Relaxed crystal structures

Sc2AsSe (R-3m), relaxed in r2SCAN+rVV10:
{"group": "R-3m", "cell": {"a": 3.849, "c": 18.987}, "sites": [["Sc", "6c", 0, 0, 0.2547], ["As", "3a", 0, 0, 0], ["Se", "3b", 0, 0, 0.5]]}

Nb2AsSe (P-6m2), relaxed in r2SCAN+rVV10:
{"group": "P-6m2", "cell": {"a": 3.432, "c": 6.896}, "sites": [["Nb", "2h", "1/3", "2/3", 0.2467], ["As", "1a", 0, 0, 0], ["Se", "1b", 0, 0, 0.5]]}

Ni2AsSe (P-6m2), relaxed in r2SCAN+rVV10:
{"group": "P-6m2", "cell": {"a": 3.618, "c": 5.125}, "sites": [["Ni", "2g", 0, 0, 0.241], ["As", "1c", "1/3", "2/3", 0], ["Se", "1f", "2/3", "1/3", 0.5]]}

Sc4As3Se (Pm-3m), relaxed in r2SCAN+rVV10:
{"group": "Pm-3m", "cell": {"a": 5.447}, "sites": [["Sc", "1b", 0.5, 0.5, 0.5], ["Sc", "3d", 0.5, 0, 0], ["As", "3c", 0, 0.5, 0.5], ["Se", "1a", 0, 0, 0]]}

Y4As3Se (Pm-3m), relaxed in r2SCAN+rVV10:
{"group": "Pm-3m", "cell": {"a": 5.786}, "sites": [["Y", "1b", 0.5, 0.5, 0.5], ["Y", "3d", 0.5, 0, 0], ["As", "3c", 0, 0.5, 0.5], ["Se", "1a", 0, 0, 0]]}

Ca3AsSe (P3m1), relaxed in r2SCAN:
{"group": "P3m1", "cell": {"a": 4.302, "c": 10.28}, "sites": [["Ca", "1b", "1/3", "2/3", 0.178], ["As", "1c", "2/3", "1/3", 0.3119], ["Ca", "1a", 0, 0, 0.4641], ["Se", "1b", "1/3", "2/3", 0.6573], ["Ca", "1c", "2/3", "1/3", 0.7956]]}

Ti2AsSe (P63/mmc), relaxed in r2SCAN+rVV10:
{"group": "P6_3/mmc", "cell": {"a": 3.689, "c": 11.95}, "sites": [["Ti", "4f", "1/3", "2/3", 0.6115], ["As", "2a", 0, 0, 0], ["Se", "2c", "1/3", "2/3", 0.25]]}

Ti3AsSe2 (P-6m2), relaxed in r2SCAN+rVV10:
{"group": "P-6m2", "cell": {"a": 3.414, "c": 10.142}, "sites": [["Ti", "2h", "1/3", "2/3", 0.1628], ["Ti", "1d", "1/3", "2/3", 0.5], ["As", "1a", 0, 0, 0], ["Se", "2g", 0, 0, 0.3339]]}

Zr3AsSe2 (P-6m2), relaxed in r2SCAN:
{"group": "P-6m2", "cell": {"a": 3.613, "c": 10.794}, "sites": [["Zr", "2h", "1/3", "2/3", 0.1618], ["Zr", "1d", "1/3", "2/3", 0.5], ["As", "1a", 0, 0, 0], ["Se", "2g", 0, 0, 0.3337]]}

Nb4As3Se (P-6m2), relaxed in r2SCAN+rVV10:
{"group": "P-6m2", "cell": {"a": 3.428, "c": 13.774}, "sites": [["Nb", "2h", "1/3", "2/3", 0.1266], ["Nb", "2h", "1/3", "2/3", 0.375], ["Se", "1a", 0, 0, 0], ["As", "2g", 0, 0, 0.2501], ["As", "1b", 0, 0, 0.5]]}

Mo5As4Se (P-6m2), relaxed in r2SCAN:
{"group": "P-6m2", "cell": {"a": 3.361, "c": 16.631}, "sites": [["Mo", "2h", "1/3", "2/3", 0.1014], ["Mo", "2h", "1/3", "2/3", 0.3001], ["Mo", "1d", "1/3", "2/3", 0.5], ["Se", "1a", 0, 0, 0], ["As", "2g", 0, 0, 0.2016], ["As", "2g", 0, 0, 0.4005]]}

Sc2AsSe (P4/mmm), relaxed in r2SCAN:
{"group": "P4/mmm", "cell": {"a": 3.863, "c": 5.461}, "sites": [["Sc", "1c", 0.5, 0.5, 0], ["Sc", "1b", 0, 0, 0.5], ["As", "1a", 0, 0, 0], ["Se", "1d", 0.5, 0.5, 0.5]]}

Sc5As4Se (I4/m), relaxed in r2SCAN+rVV10:
{"group": "I4/m", "cell": {"a": 8.622, "c": 5.453}, "sites": [["Sc", "2b", 0, 0, 0.5], ["Sc", "8h", 0.3061, 0.1023, 0], ["As", "8h", 0.2014, 0.3986, 0], ["Se", "2a", 0, 0, 0]]}
